Relaxed structures: Fe3In on amorphous Al2O3

The learned potential PET-MAD made the oxide and the electrode by melting and quenching. DFT then relaxed the atoms toward forces of 0.1 eV/Å.

A periodic stack of oxide and electrode (Al58Fe59In20O87), relaxed in r2SCAN:
224
Lattice="10.5 0 0 0 10.5 0 0 0 27.5047" pbc="T T T"
Al 9.011 3.899 0.004
Al 2.262 5.928 0.028
Al 0.783 0.171 0.1
Al 2.865 9.034 0.069
O 8.66 2.162 0.38
O 0.63 6.425 0.43
O 8.637 8.097 0.514
Al 1.384 2.796 0.624
O 6.177 6.515 0.572
Al 8.217 9.908 0.647
O 8.84 5.605 0.752
O 4.087 9.947 0.779
O 3.104 2.272 0.928
Al 4.455 1.086 1.063
O 1.524 9.218 1.217
O 10.49 3.747 1.336
Al 4.905 5.525 1.281
Al 7.272 7.519 1.468
O 0.662 1.249 1.606
O 3.291 6.126 1.584
O 6.786 9.142 1.724
Al 10.288 5.425 1.856
Al 9.015 2.069 2.116
O 8.383 0.383 2.189
O 5.601 1.123 2.408
O 7.645 3.212 2.696
O 5.623 4.861 2.7
Al 1.836 9.323 2.919
Al 6.771 10.352 3.001
O 0.948 6.067 3.054
O 7.261 6.808 3.093
Al 2.638 6.329 3.172
Al 7.514 4.939 3.264
Al 0.797 1.094 3.378
Al 6.285 2.349 3.457
O 9.258 5.279 3.492
O 2.501 0.34 3.583
O 10.001 2.283 3.603
O 0.24 9.839 3.639
O 2.593 7.982 3.842
O 3.193 5.029 4.198
O 5.917 9.222 4.255
O 7.078 1.075 4.426
O 4.971 2.982 4.434
Al 5.016 4.769 4.373
Al 10.478 5.974 4.546
Al 6.452 7.543 4.454
O 6.893 4.615 4.923
O 5.133 6.486 5.008
O 1.242 1.803 5.235
Al 10.373 2.91 5.202
O 0.289 7.537 5.349
Al 10.436 9.314 5.277
Al 2.457 0.579 5.372
O 0.668 4.551 5.47
Al 2.261 8.047 5.672
Al 2.453 4.762 5.815
Al 5.179 9.887 5.765
O 4.124 0.827 5.885
O 7.446 7.642 5.896
O 1.568 9.652 5.985
O 9.061 10.111 6
Al 7.687 1.172 6.095
Al 4.744 2.503 6.135
O 8.861 2.658 6.067
O 4.008 8.624 6.22
Al 7.548 3.854 6.394
O 2.701 6.457 6.404
O 3.655 3.788 6.561
Al 4.429 6.944 6.58
O 6.428 2.491 6.704
O 6.607 10.251 6.742
Al 7.923 9.097 6.861
O 7.973 5.112 7.466
Al 7.311 6.678 7.453
O 5.58 6.723 7.827
O 8.219 8.027 8.185
In 2.893 1.536 9.228
In 8.594 1.186 9.414
In 1.742 7.051 9.947
In 9.579 7.819 9.878
In 5.704 1.694 10.038
In 4.955 6.709 10.057
In 7.839 5.313 10.237
In 0.592 10.46 10.243
In 2.938 4.321 10.278
In 10.377 3.817 10.513
In 6.533 9.482 10.487
Fe 5.53 4.117 11.03
Fe 7.917 3.058 11.414
In 3.011 9.736 11.415
Fe 1.512 2.104 11.934
Fe 7.574 7.481 11.858
Fe 9.151 9.486 11.901
Fe 3.924 2.463 12.034
Fe 9.761 1.494 12.117
Fe 7.37 0.947 12.156
Fe 1.413 5.293 12.248
Fe 9.734 6.332 12.183
Fe 3.226 6.92 12.192
Fe 5.725 5.95 12.492
Fe 5.135 8.322 12.492
Fe 0.983 7.802 12.783
Fe 4.952 0.393 12.939
Fe 6.102 2.973 13.03
Fe 3.888 4.702 13.13
Fe 7.12 9.37 13.247
Fe 10.28 3.832 13.316
In 7.873 4.965 13.539
Fe 0.706 10.097 13.507
Fe 2.704 1.04 13.77
Fe 8.384 2.444 13.912
Fe 2.078 3.414 13.859
Fe 3.1 9.033 14.006
Fe 8.93 0.137 14.064
Fe 9.299 8.203 14.139
Fe 6.792 7.265 14.277
Fe 1.987 6.098 14.373
Fe 4.399 2.722 14.547
Fe 4.311 6.905 14.47
Fe 6.628 0.88 14.597
Fe 0.321 1.784 14.728
Fe 10.107 6.015 14.716
Fe 5.428 9.169 14.93
Fe 5.633 5.007 15.206
Fe 1.153 8.187 15.315
Fe 4.298 0.652 15.62
Fe 6.712 2.977 15.821
Fe 8.999 3.783 15.84
Fe 0.811 4.053 15.847
Fe 3.278 4.635 15.752
Fe 1.909 0.039 15.86
Fe 7.639 9.154 15.868
Fe 7.964 6.205 16.019
Fe 10.145 9.945 15.99
Fe 8.595 1.307 16.133
Fe 2.505 2.31 16.139
Fe 3.708 8.989 16.499
Fe 5.701 7.072 16.613
Fe 3.17 6.764 16.699
Fe 0.869 6.242 16.759
Fe 9.494 7.792 16.802
Fe 6.375 0.983 17.07
Fe 4.629 3.121 17.077
In 0.332 1.753 17.6
Fe 5.892 9.245 17.646
Fe 6.845 4.628 17.66
Fe 8.245 2.737 18.024
Fe 4.687 5.336 18.005
In 1.322 8.742 17.967
In 3.732 0.729 18.226
In 2.159 4.316 18.236
In 9.321 5.423 18.26
In 8.484 10.121 18.283
Fe 6.039 2.536 18.921
In 4.004 7.933 19.096
Al 6.49 5.258 20.118
O 2.097 5.546 20.286
O 9.627 6.971 20.376
O 6.151 1.685 20.606
O 6.707 6.969 20.797
O 5.017 4.349 20.89
Al 0.666 6.365 21.004
Al 8.298 7.742 21.23
Al 3.454 5.049 21.311
O 7.479 4.362 21.363
O 7.894 9.434 21.367
Al 6.774 0.268 21.565
Al 5.386 7.802 21.791
Al 6.047 3.064 21.87
O 0.037 4.948 21.943
O 3.936 6.637 22.081
O 5.266 9.679 22.071
Al 8.823 4.871 22.362
O 1.177 7.406 22.369
O 2.681 4.125 22.643
O 7.173 1.596 22.753
O 4.492 1.98 22.801
O 8.807 6.851 22.955
Al 4.325 0.203 23.186
Al 1.007 4.438 23.348
O 6.199 7.243 23.305
Al 2.653 6.848 23.383
O 5.823 3.961 23.502
O 2.623 0.554 23.643
O 9.051 3.681 23.564
Al 2.9 2.522 23.676
Al 5.581 5.652 23.934
Al 10.479 7.287 23.895
Al 8.235 2.234 23.994
O 1.205 2.884 24.133
O 3.019 8.424 24.223
O 1.227 5.969 24.28
Al 5.446 2.314 24.443
O 0.214 9.102 24.355
Al 7.691 7.365 24.451
O 5.306 0.419 24.636
O 4.002 6.101 24.585
Al 1.879 9.748 24.59
O 9.498 1.201 24.737
O 7.829 9.181 24.804
O 3.869 2.819 25.188
O 6.811 5.959 25.245
Al 9.384 9.98 25.25
O 7.018 2.306 25.253
Al 0.093 2.509 25.437
O 9.353 7.089 25.416
Al 4.074 7.612 25.456
Al 6.324 9.873 25.625
O 5.451 8.441 25.925
O 9.922 3.943 26.074
O 1.963 9.922 26.337
O 0.978 1.759 26.731
Al 6.401 5.306 26.78
O 3.014 7.402 26.854
O 7.125 0.204 26.958
Al 7.036 2.092 27.027
Al 3.832 3.211 26.958
O 9.725 10.082 27.003
O 7.252 3.925 27.217
O 2.244 4.208 27.226
O 4.74 4.754 27.206
Al 9.592 6.881 27.157
O 5.278 2.083 27.344

A periodic stack of oxide and electrode (Al58Fe59In20O87), relaxed in r2SCAN:
224
Lattice="10.5 0 0 0 10.5 0 0 0 27.1605" pbc="T T T"
O 2.598 1.818 0
O 7.427 2.611 0.238
O 7.117 7.63 0.395
O 2.445 9.836 0.367
Al 2.468 8.033 0.494
Al 8.581 1.337 0.682
O 4.392 8.14 0.707
Al 0.61 10.039 0.697
O 0.578 3.268 1.004
O 5.41 3.774 1.057
Al 7.244 4.268 1.124
Al 1.704 4.772 1.08
O 2.536 6.452 1.306
Al 2.751 0.76 1.368
O 0.797 8.372 1.43
O 0.173 5.481 1.846
O 4.087 1.5 2.145
O 1.184 0.577 2.169
Al 7.484 7.364 2.151
O 9.04 1.029 2.3
Al 4.252 3.269 2.32
Al 10.054 3.877 2.272
O 6.946 5.701 2.266
Al 4.812 8.455 2.385
O 8.345 3.809 2.464
O 2.878 4.353 2.461
Al 0.288 7.101 2.487
O 6.524 8.704 2.806
Al 3.017 6.066 2.961
O 9.086 7.447 2.955
Al 10.458 1.247 3.266
O 4.459 6.982 3.321
O 3.956 9.701 3.252
O 0.141 3.047 3.739
O 1.564 6.756 3.725
Al 4.533 1.047 3.811
Al 7.616 4.873 3.86
O 4.505 2.877 4.01
O 6.254 0.685 4.331
Al 6.706 9.475 4.457
O 9.256 5.288 4.653
O 7.101 6.526 4.676
O 10.47 0.422 4.811
O 6.698 3.759 4.83
Al 8.785 7.151 4.784
Al 5.369 6.814 4.933
Al 3.684 9.315 5.035
O 8.238 8.962 5.114
O 3.593 0.565 5.247
Al 0.035 4.157 5.18
O 5.343 8.602 5.284
Al 6.871 2.087 5.406
Al 4.777 3.76 5.549
O 4.473 5.462 5.458
Al 1.432 6.984 5.496
O 10.327 7.77 5.536
Al 9.847 9.485 5.685
O 2.586 8.245 5.778
O 1.253 5.261 5.936
O 8.398 1.761 6.001
Al 10.021 1.442 6.342
O 5.457 2.27 6.456
O 0.363 2.989 6.494
O 3.168 3.17 6.466
Al 3.844 1.542 6.714
Al 1.805 4.033 7.237
O 10.156 10.365 7.172
O 3.488 0.281 7.84
In 2.848 8.679 8.435
In 6.219 7.236 8.787
In 9.972 9.738 9.231
Fe 3.588 6.298 9.316
Fe 1.205 6.6 9.341
In 6.963 10.204 9.322
In 5.046 4.12 9.39
In 9.06 6.811 9.369
Fe 4.277 0.585 9.506
Fe 2.116 4.431 9.702
In 0.693 2.136 9.906
In 7.873 3.792 10.23
Fe 4.962 9.069 10.606
Fe 2.327 10.223 10.699
Fe 8.554 1.197 10.782
Fe 5.969 1.935 10.769
Fe 3.404 2.466 10.799
Fe 10.273 4.684 10.796
Fe 5.147 6.59 11.204
Fe 3.035 7.781 11.184
Fe 0.712 8.358 11.165
Fe 7.486 6.298 11.492
Fe 10.487 0.1 11.708
Fe 1.652 5.989 11.748
Fe 8.513 8.889 11.656
Fe 3.678 4.77 11.782
Fe 4.103 0.573 12.082
Fe 1.568 3.683 12.08
Fe 9.897 6.686 12.116
Fe 5.953 4.154 12.226
Fe 6.65 0.082 12.262
Fe 1.787 1.394 12.441
Fe 10.033 2.498 12.433
Fe 6.335 8.102 12.592
Fe 7.638 2.378 12.697
Fe 8.426 4.6 12.934
Fe 4.173 8.925 12.96
Fe 1.944 9.632 13.093
Fe 8.856 0.479 13.364
Fe 5.456 1.99 13.379
Fe 3.373 2.817 13.366
Fe 4.123 6.601 13.357
Fe 10.152 8.834 13.517
Fe 0.099 4.9 13.655
Fe 1.794 7.396 13.684
Fe 8.298 7.176 13.814
Fe 6.418 5.859 13.975
Fe 2.364 5.064 14.235
Fe 7.507 9.342 14.285
Fe 0.476 0.59 14.421
Fe 1.401 2.838 14.515
Fe 4.624 4.343 14.473
Fe 5.292 10.307 14.521
Fe 3.081 0.708 14.636
Fe 6.832 3.53 14.755
In 9.335 2.707 15.004
Fe 7.217 1.138 15.082
Fe 10.263 6.912 15.122
Fe 5.781 7.892 15.068
Fe 3.447 8.65 15.283
Fe 8.53 5.219 15.362
Fe 4.867 2.307 15.745
Fe 4.142 6.343 15.703
Fe 1.176 9.125 15.698
Fe 9.262 9.05 15.775
Fe 1.92 6.823 16.199
Fe 7.676 7.181 16.356
Fe 6.122 5.221 16.479
In 0.475 4.612 16.577
In 1.962 1.732 16.992
In 3.401 4.28 17.076
In 7.022 9.74 17.083
In 4.265 10.47 17.122
In 9.811 0.687 17.184
In 7.377 2.715 17.43
In 10.165 7.567 17.865
In 5.289 7.419 17.95
In 8.451 5.249 18.217
In 2.585 8.285 18.377
Al 3.602 0.68 19.778
O 4.929 1.97 19.869
O 8.016 8.659 19.957
O 2.367 9.895 19.982
O 7.797 1.057 20.083
O 10.318 3.54 20.234
O 10.213 0.796 20.384
O 2.553 2.096 20.446
O 4.985 4.592 20.379
Al 9.171 2.256 20.461
Al 8.835 10.055 20.584
Al 6.15 1.058 20.71
O 4.986 10.177 20.684
Al 4.011 3.218 20.762
Al 0.978 10.223 20.933
Al 1.336 3.286 21.003
Al 7.707 7.318 20.978
O 5.869 7.315 21.064
O 10.333 8.938 21.277
O 2.563 4.512 21.353
O 7.615 5.47 21.362
Al 5.817 5.583 21.415
Al 4.967 8.721 21.623
O 8.662 2.738 22.177
O 6.39 1.611 22.339
O 8.486 10.278 22.331
Al 8.514 4.479 22.546
O 1.41 0.114 22.647
O 4.258 3.074 22.638
O 8.262 7.618 22.637
O 0.959 2.899 22.747
O 3.529 8.676 22.71
Al 3.529 4.659 22.809
Al 9.536 8.863 22.893
O 5.089 5.549 23.088
O 5.906 9.075 23.107
Al 8.026 1.281 23.172
O 9.922 5.098 23.424
Al 2.038 9.185 23.48
Al 0.726 1.41 23.627
Al 5.403 2.166 23.716
O 0.553 8.294 23.806
Al 0.837 4.212 23.906
Al 7.214 8.264 23.917
O 7.606 4.59 24.129
O 2.396 5.094 24.106
Al 4.498 9.577 24.119
O 4.348 0.857 24.244
O 9.622 1.016 24.247
O 6.943 1.304 24.647
O 8.583 9.083 24.638
Al 5.94 5.226 24.67
O 1.706 1.711 25.016
O 2.876 9.633 24.968
O 6.821 6.929 25.083
O 5.404 3.523 25.164
Al 9.101 4.79 25.181
O 10.487 3.689 25.427
Al 0.376 7.768 25.482
O 5.603 9.167 25.572
Al 3.175 0.864 25.683
Al 2.908 5.713 25.734
O 9.637 6.535 25.714
Al 9.318 10.412 25.653
O 4.637 6.171 25.818
Al 6.393 0.237 25.942
O 1.969 7.222 26.069
O 10.484 9.234 26.348
Al 8.049 6.768 26.381
Al 5.491 7.648 26.531
Al 1.044 2.59 26.55
O 2.27 4.404 26.648
O 5.06 1.121 26.678
O 7.904 0.026 26.825
Al 5.714 2.743 26.757
O 7.937 5.051 26.765
O 10.208 1.075 26.974

A periodic stack of oxide and electrode (Al58Fe59In20O87), relaxed in r2SCAN:
224
Lattice="10.5 0 0 0 10.5 0 0 0 27.9682" pbc="T T T"
O 2.967 1.938 0.021
O 8.19 8.886 0.118
O 0.018 0.362 0.355
O 5.849 0.494 0.463
O 8.067 2.212 0.531
O 5.591 7.877 0.514
Al 6.495 9.34 0.744
Al 6.342 6.344 0.845
Al 9.268 7.689 0.909
Al 9.581 1.551 1.116
Al 3.294 6.446 1.434
Al 2.184 1.936 1.601
O 4.875 5.508 1.582
Al 1.772 9.193 1.598
O 7.889 6.868 1.748
Al 6.938 1.33 1.844
O 0.281 8.091 1.88
O 0.465 2.333 2.112
O 3.147 3.268 2.218
O 3.047 8.068 2.329
O 2.216 0.296 2.368
O 5.923 2.604 2.42
O 2.01 5.654 2.442
O 6.774 9.989 2.415
O 8.706 1.179 2.65
Al 4.876 3.943 2.605
Al 0.823 6.81 3.109
Al 8.059 6.373 3.409
O 9.813 5.961 3.525
Al 10.024 1.774 3.609
Al 2.382 4.17 3.573
O 6.992 5.061 3.828
Al 6.652 9.307 4
Al 2.178 0.651 4.135
O 4.046 4.658 4.061
O 7.887 7.977 4.223
Al 3.379 8.196 4.179
O 5.244 8.277 4.329
O 1.498 7.793 4.417
O 0.43 0.502 4.521
O 2.465 2.361 4.529
O 9.609 3.113 4.609
O 1.287 4.872 4.817
O 3.178 9.903 4.817
Al 10.001 4.833 4.961
O 6.654 0.092 5.294
Al 7.065 4.76 5.559
O 3.616 6.989 5.612
O 5.162 2.768 5.693
Al 4.133 5.284 5.68
O 8.59 5.817 5.767
Al 8.405 7.609 5.889
Al 3.484 2.561 6.027
Al 5.293 7.586 6.046
Al 1.03 7.858 6.149
O 9.837 8.579 6.075
Al 10.483 10.27 6.139
Al 6.485 1.782 6.158
O 5.742 5.767 6.22
O 7.629 3.177 6.26
Al 9.35 2.719 6.404
O 3.08 4.22 6.663
Al 1.435 4.87 6.681
O 6.947 8.172 6.687
O 1.508 9.478 6.741
Al 3.198 10.041 6.671
O 9.513 1.046 6.754
O 10.41 4.034 6.777
O 3.143 1.207 6.996
O 4.684 9.106 6.959
Al 6.317 9.821 6.957
O 1.125 6.48 7.102
O 6.552 0.874 7.683
In 8.299 0.385 9.131
In 8.776 4.917 9.663
In 0.473 9.308 9.856
In 2.84 1.341 9.959
In 8.174 8.107 10.021
In 3.472 9.06 10.013
In 10.462 1.972 10.269
Fe 10.461 6.688 10.845
In 7.354 2.63 10.868
Fe 0.903 4.357 10.934
In 2.681 6.303 10.853
In 5.921 6.452 10.898
In 4.013 3.747 11.012
In 6.04 10.129 11.19
Fe 8.767 0.416 11.967
Fe 0.956 0.111 12.217
Fe 9.396 4.196 12.259
Fe 8.383 6.452 12.252
Fe 1.822 8.423 12.278
Fe 9.885 8.576 12.355
Fe 5.289 1.888 12.53
Fe 4.319 8.002 12.507
Fe 3.674 10.405 12.54
Fe 2.604 2.019 12.704
Fe 6.45 4.283 12.759
Fe 7.588 8.824 12.945
Fe 0.218 2.219 13.03
Fe 4.337 5.568 13.01
Fe 1.84 4.391 13.159
Fe 0.112 6.277 13.151
Fe 6.466 6.841 13.625
Fe 8.417 2.428 13.744
Fe 6.858 0.553 13.807
Fe 2.426 6.744 13.801
Fe 4.157 3.386 13.921
Fe 9.435 10.349 14.086
Fe 5.498 9.22 14.32
Fe 1.465 0.429 14.522
Fe 8.057 5.1 14.493
Fe 3.096 9.089 14.466
Fe 10.262 4.058 14.574
Fe 0.736 8.473 14.573
Fe 8.966 7.573 14.736
Fe 4 1.003 14.807
Fe 6.367 2.693 14.937
Fe 4.514 7.097 14.972
Fe 2.026 2.783 15.135
Fe 5.593 4.97 15.106
Fe 10.233 1.814 15.505
Fe 3.003 5.001 15.491
Fe 0.7 6.019 15.463
Fe 7.523 9.288 15.633
Fe 8.072 1.09 15.967
Fe 6.687 7.043 16.132
Fe 2.571 7.447 16.229
Fe 5.845 0.556 16.258
Fe 8.439 3.393 16.268
Fe 4.587 3.089 16.437
Fe 9.962 9.925 16.42
Fe 4.562 8.99 16.635
Fe 1.956 9.773 16.605
Fe 9.098 5.693 16.66
Fe 0.378 3.812 16.969
Fe 1.453 1.57 17.14
Fe 0.313 7.772 17.085
Fe 6.697 4.865 17.187
Fe 4.425 5.965 17.238
Fe 8.496 7.818 17.519
Fe 2.764 3.662 17.738
Fe 1.643 5.744 17.694
In 3.841 0.894 17.93
In 9.606 1.648 18.253
In 6.701 2.446 18.308
In 7.179 9.944 18.339
Fe 10.31 9.417 18.744
In 2.612 8.434 18.777
In 6.235 7.03 18.861
In 10.035 6.095 19.154
In 3.456 5.628 19.703
O 9.914 9.379 20.863
Al 8.07 10.276 20.909
Al 7.789 2.447 21.142
O 6.431 6.441 21.164
O 9.152 6.425 21.161
O 9.117 1.179 21.309
O 2.038 10.345 21.426
O 6.762 0.914 21.511
O 4.23 1.695 21.486
O 6.536 3.757 21.519
O 2.891 6.871 21.521
Al 0.211 0.365 21.647
O 0.973 2.157 21.562
O 8.948 3.802 21.617
O 3.454 4.292 21.638
Al 2.89 8.708 21.593
O 4.768 9.139 21.577
Al 7.737 5.261 21.679
Al 9.288 8.039 21.835
Al 2.541 1.475 21.915
Al 5.233 0.314 22.039
Al 4.889 3.332 21.957
Al 6.087 7.95 21.952
O 7.662 8.824 21.973
Al 0.004 3.405 22.354
Al 2.496 5.485 22.522
O 0.743 5.051 22.739
O 10.233 7.758 23.341
O 8.086 5.815 23.416
O 2.549 8.512 23.394
O 0.213 10.472 23.392
Al 9.924 6.035 23.611
O 5.611 7.538 23.635
O 2.531 1.647 23.681
O 4.941 3.135 23.71
O 4.974 0.284 23.766
O 10.417 2.812 24.026
O 3.38 5.757 24.081
Al 3.822 7.517 24.153
Al 0.868 8.917 24.357
Al 0.961 1.217 24.466
Al 6.809 6.48 24.531
Al 4.085 1.765 24.556
Al 4.46 4.456 24.826
O 5.811 5.352 25.308
O 10.157 5.505 25.295
Al 5.221 9.891 25.31
O 1.625 10.254 25.405
O 3.443 3.252 25.623
Al 10.329 3.605 25.651
O 1.506 7.52 25.655
O 4.13 8.447 25.671
O 7.934 7.093 25.777
O 6.82 9.621 25.796
O 9.907 9.268 25.936
O 4.424 0.793 26.047
O 0.765 2.026 26.141
Al 8.25 8.821 26.262
O 8.732 3.84 26.407
Al 8.677 5.68 26.633
Al 2.183 2.936 26.746
Al 0.966 6.147 26.702
O 1.172 4.369 26.837
Al 2.765 8.144 26.755
Al 0.644 10.183 26.865
O 5.708 3.014 27.252
Al 4.798 1.605 27.543
Al 7.327 3.471 27.473
O 9.93 6.535 27.668
O 7.308 5.25 27.816
O 2.597 6.657 27.77
O 2 9.306 27.833

A periodic stack of oxide and electrode (Al58Fe59In20O87), relaxed in r2SCAN:
224
Lattice="10.5 0 0 0 10.5 0 0 0 27.4783" pbc="T T T"
O 0.024 1.413 0.021
Al 4.331 1.788 0.089
O 7.86 2.957 0.334
O 8.818 5.584 0.328
O 8.088 0.227 0.45
Al 4.782 4.935 0.688
O 5.195 3.147 0.893
Al 7.551 6.796 0.882
O 5.777 6.328 0.955
O 3.063 5.085 1.181
O 4.475 0.496 1.299
O 3.66 8.28 1.306
Al 2.013 7.375 1.434
O 0.556 6.153 1.527
Al 2.839 9.945 1.466
Al 0.628 1.858 1.603
Al 6.802 2.991 1.758
O 6.925 8.331 1.829
O 1.457 3.29 2.045
Al 8.409 0.435 2.132
Al 5.216 7.823 2.137
O 2.043 0.905 2.173
O 1.376 8.924 2.18
O 6.89 1.32 2.591
O 9.702 1.591 2.647
O 8.246 6.442 2.589
Al 1.993 4.895 2.686
O 9.151 9.486 2.732
Al 5.285 0.563 2.873
O 6.681 4.259 2.88
Al 9.945 6.047 2.926
O 2.465 6.628 3.067
Al 8.108 8.157 3.172
Al 2.626 2.265 3.294
O 5.172 9.37 3.305
O 3.157 3.944 3.705
O 5.133 6.779 3.658
Al 0.35 8.987 3.67
O 4.224 1.534 3.896
O 0.444 4.944 3.862
O 9.827 7.495 4.045
Al 6.397 5.49 4.067
Al 10.178 1.495 4.363
O 1.367 1.952 4.527
Al 3.262 7.106 4.556
O 7.404 8.222 4.827
O 10.341 10.285 4.797
Al 5.747 8.941 4.942
O 1.721 8.356 5.043
Al 3.759 4.306 5.318
O 5.433 4.724 5.363
O 7.723 5.635 5.413
O 5.971 0.141 5.497
O 8.88 1.986 5.459
Al 0.911 4.999 5.574
O 2.64 5.688 5.602
Al 8.826 7.087 5.637
O 4.218 8.291 5.626
Al 4.603 1.486 5.716
Al 7.335 1.192 6.133
O 3.424 2.848 6.212
O 3.135 0.462 6.263
Al 1.855 1.926 6.274
O 6.125 2.45 6.284
O 10.421 6.233 6.302
Al 2.866 9.245 6.314
O 0.726 3.516 6.473
Al 6.797 4.202 6.511
Al 9.814 10.272 6.52
Al 0.771 7.744 6.601
O 9.654 8.498 6.612
O 0.394 1.103 7.007
O 8.26 0.192 7.214
Al 9.75 2.704 7.158
O 8.211 3.598 7.49
O 1.913 8.552 7.587
In 4.872 5.381 8.484
In 7.95 8.876 8.758
In 5.226 8.868 9.302
In 0.168 2.473 9.797
In 7.539 3.526 9.79
In 4.95 1.336 9.99
In 2.899 3.887 9.981
In 0.584 5.579 10.284
In 3.058 7.311 10.419
Fe 9.852 7.886 10.447
In 6.674 6.307 10.471
In 1.155 9.849 10.573
In 8.655 0.495 10.847
Fe 5.154 3.607 11.338
Fe 2.469 1.525 11.4
Fe 3.75 9.85 11.432
Fe 8.931 5.896 11.735
Fe 7.956 8.464 11.679
Fe 6.243 10.278 11.937
Fe 6.83 2.098 12.133
Fe 9.094 3.171 12.145
Fe 5.385 8.052 12.084
Fe 1.064 3.504 12.156
Fe 0.275 1.255 12.428
Fe 0.928 7.697 12.378
Fe 2.347 5.637 12.515
Fe 7.062 4.428 12.591
Fe 4.88 5.666 12.595
Fe 4.413 1.305 12.813
Fe 3.335 3.517 12.841
Fe 9.929 9.518 12.902
Fe 7.115 6.708 13.159
Fe 0.097 5.393 13.288
Fe 2.134 10.063 13.256
Fe 3.206 7.666 13.395
Fe 8.584 0.904 13.577
Fe 9.338 7.46 13.837
Fe 4.69 9.623 13.787
Fe 7.194 9.061 13.892
Fe 5.321 3.204 14.01
Fe 2.031 1.811 14.058
Fe 6.333 0.865 14.346
Fe 10.177 2.964 14.28
Fe 7.656 2.935 14.535
Fe 8.604 5.123 14.504
Fe 1.682 4.174 14.565
Fe 5.295 7.41 14.595
Fe 3.732 5.257 14.653
Fe 0.838 8.856 14.866
Fe 0.071 0.641 14.981
Fe 6.17 5.18 14.962
Fe 1.579 6.582 14.996
Fe 8.963 9.333 15.499
Fe 3.483 2.92 15.623
Fe 7.556 7.201 15.634
Fe 3.235 8.973 15.552
Fe 4.403 0.71 15.698
Fe 5.955 9.254 16.032
Fe 9.961 7.153 16.12
Fe 10.362 4.809 16.157
Fe 2.102 0.383 16.346
Fe 7.647 0.683 16.357
Fe 1.103 2.6 16.447
Fe 6.013 2.558 16.421
Fe 3.788 6.789 16.387
Fe 9.105 2.704 16.456
Fe 7.42 4.519 16.821
Fe 4.769 4.595 16.929
Fe 2.264 4.855 16.91
Fe 6.056 6.707 17.413
In 1.557 8.196 17.536
In 10.169 0.386 17.722
Fe 4.364 8.674 17.758
In 7.66 8.908 18.107
In 8.775 6.14 18.216
In 5.387 0.532 18.344
In 3.236 2.534 18.319
In 7.594 2.466 18.639
In 3.87 6.229 19.035
O 9.496 5.901 20.189
O 0.071 0.495 20.578
O 7.893 1.828 21.021
O 1.231 8.165 21.149
O 2.96 0.089 21.174
Al 10.234 7.185 21.155
Al 1.3 9.962 21.182
Al 9.085 4.641 21.326
Al 9.564 1.562 21.456
O 10.226 3.284 21.503
Al 3.604 1.669 21.586
O 5.004 2.839 21.623
O 7.379 4.375 21.566
Al 6.731 2.773 21.925
O 0.868 5.842 21.948
O 9.046 8.175 21.875
O 6.277 7.184 22.037
O 2.624 3.146 22.059
Al 1.165 4.067 22.245
Al 2.141 7.084 22.425
O 3.417 5.742 22.588
O 3.579 8.187 22.589
Al 4.144 4.106 22.657
Al 7.53 8.347 22.674
Al 7.228 5.798 22.838
O 9.029 5.525 22.898
Al 4.78 6.904 23.017
O 1.389 10.136 22.996
Al 3.185 9.839 23.09
O 4.07 0.875 23.247
O 9.451 1.016 23.214
O 7 9.878 23.172
O 5.693 5.031 23.309
O 6.673 2.079 23.641
Al 7.797 0.697 23.862
O 0.773 4.32 23.94
Al 10.405 5.929 23.977
Al 0.355 0.418 24.13
O 7.541 7.226 24.109
O 1.158 7.276 24.071
Al 5.006 1.851 24.353
O 4.289 3.44 24.357
O 4.946 6.8 24.85
O 3.119 9.236 24.877
O 1.033 1.818 25.034
Al 5.122 4.964 25.094
Al 0.319 3.435 25.359
Al 1.565 8.385 25.468
O 8.091 0.436 25.589
O 9.706 5.714 25.573
Al 6.563 7.253 25.567
O 0.583 9.902 25.576
O 9.13 3.079 25.729
O 6.745 5.229 25.909
O 4.837 1.085 25.98
Al 4.211 9.84 26.102
O 5.79 9.078 26.182
Al 8.311 4.549 26.448
Al 1.447 0.857 26.513
O 4.097 4.71 26.532
O 0.967 4.394 26.746
Al 7.429 9.611 26.717
O 7.77 7.842 26.846
Al 8.722 1.655 26.875
O 1.348 7.372 26.984
O 2.686 2.303 27.17
Al 0.059 5.984 27.176
O 2.7 10.201 27.155
Al 2.574 4.072 27.258
